Relaxed crystal structures

Lu2Ni2O7 (Fd-3m), relaxed in r2SCANh:
{"group": "Fd-3m", "origin": 2, "cell": {"a": 9.661}, "sites": [["Lu", "16d", 0.5, 0.5, 0.5], ["Ni", "16c", 0, 0, 0], ["O", "48f", 0.3297, 0.125, 0.125], ["O", "8b", 0.375, 0.375, 0.375]]}

Ni2Sc2O7 (Fd-3m), relaxed in r2SCAN+U:
{"group": "Fd-3m", "origin": 2, "cell": {"a": 9.452}, "sites": [["Sc", "16d", 0.5, 0.5, 0.5], ["Ni", "16c", 0, 0, 0], ["O", "48f", 0.3351, 0.125, 0.125], ["O", "8b", 0.375, 0.375, 0.375]]}

LuNi2O5 (Pbam), relaxed in r2SCAN+U:
{"group": "Pbam", "cell": {"a": 7.014, "b": 8.222, "c": 5.579}, "sites": [["Lu", "4g", 0.1345, 0.1716, 0], ["Ni", "4f", 0, 0.5, 0.2544], ["Ni", "4h", 0.4169, 0.348, 0.5], ["O", "4e", 0, 0, 0.272], ["O", "4g", 0.164, 0.4431, 0], ["O", "4h", 0.1507, 0.4249, 0.5], ["O", "8i", 0.3903, 0.2068, 0.2421]]}

Ni2In2O7 (Fd-3m), relaxed in r2SCAN+U:
{"group": "Fd-3m", "origin": 2, "cell": {"a": 9.596}, "sites": [["In", "16d", 0.5, 0.5, 0.5], ["Ni", "16c", 0, 0, 0], ["O", "48f", 0.3305, 0.125, 0.125], ["O", "8b", 0.375, 0.375, 0.375]]}

Tm2Ni2O7 (Fd-3m), relaxed in r2SCAN+U:
{"group": "Fd-3m", "origin": 2, "cell": {"a": 9.702}, "sites": [["Tm", "16d", 0.5, 0.5, 0.5], ["Ni", "16c", 0, 0, 0], ["O", "48f", 0.3306, 0.125, 0.125], ["O", "8b", 0.375, 0.375, 0.375]]}

Lu2Ni2O7 (Imma), relaxed in r2SCAN+U:
{"group": "Imma", "cell": {"a": 6.84, "b": 9.592, "c": 6.927}, "sites": [["Lu", "4d", 0.25, 0.25, 0.75], ["Lu", "4a", 0, 0, 0], ["Ni", "4c", 0.25, 0.25, 0.25], ["Ni", "4b", 0, 0, 0.5], ["O", "4e", 0, 0.25, 0.1389], ["O", "8h", 0, 0.3985, 0.7317], ["O", "16j", 0.2129, 0.3817, 0.4443]]}

Lu2Ni2O7 (C2/m), relaxed in r2SCAN+U:
{"group": "C2/m", "cell": {"a": 6.368, "b": 9.433, "c": 5.082, "beta": 98.91}, "sites": [["Lu", "4g", 0, 0.31, 0], ["Ni", "4i", 0.2711, 0, 0.3885], ["O", "2c", 0, 0, 0.5], ["O", "4i", 0.4374, 0, 0.7254], ["O", "8j", 0.2228, 0.167, 0.2129]]}

Lu2Ge2O7 (C2/m), relaxed in r2SCAN+U:
{"group": "C2/m", "cell": {"a": 6.862, "b": 8.99, "c": 4.953, "beta": 102.36}, "sites": [["Lu", "4g", 0, 0.3071, 0], ["Ge", "4i", 0.2311, 0, 0.4084], ["O", "2c", 0, 0, 0.5], ["O", "4i", 0.4023, 0, 0.7252], ["O", "8j", 0.2397, 0.1605, 0.211]]}
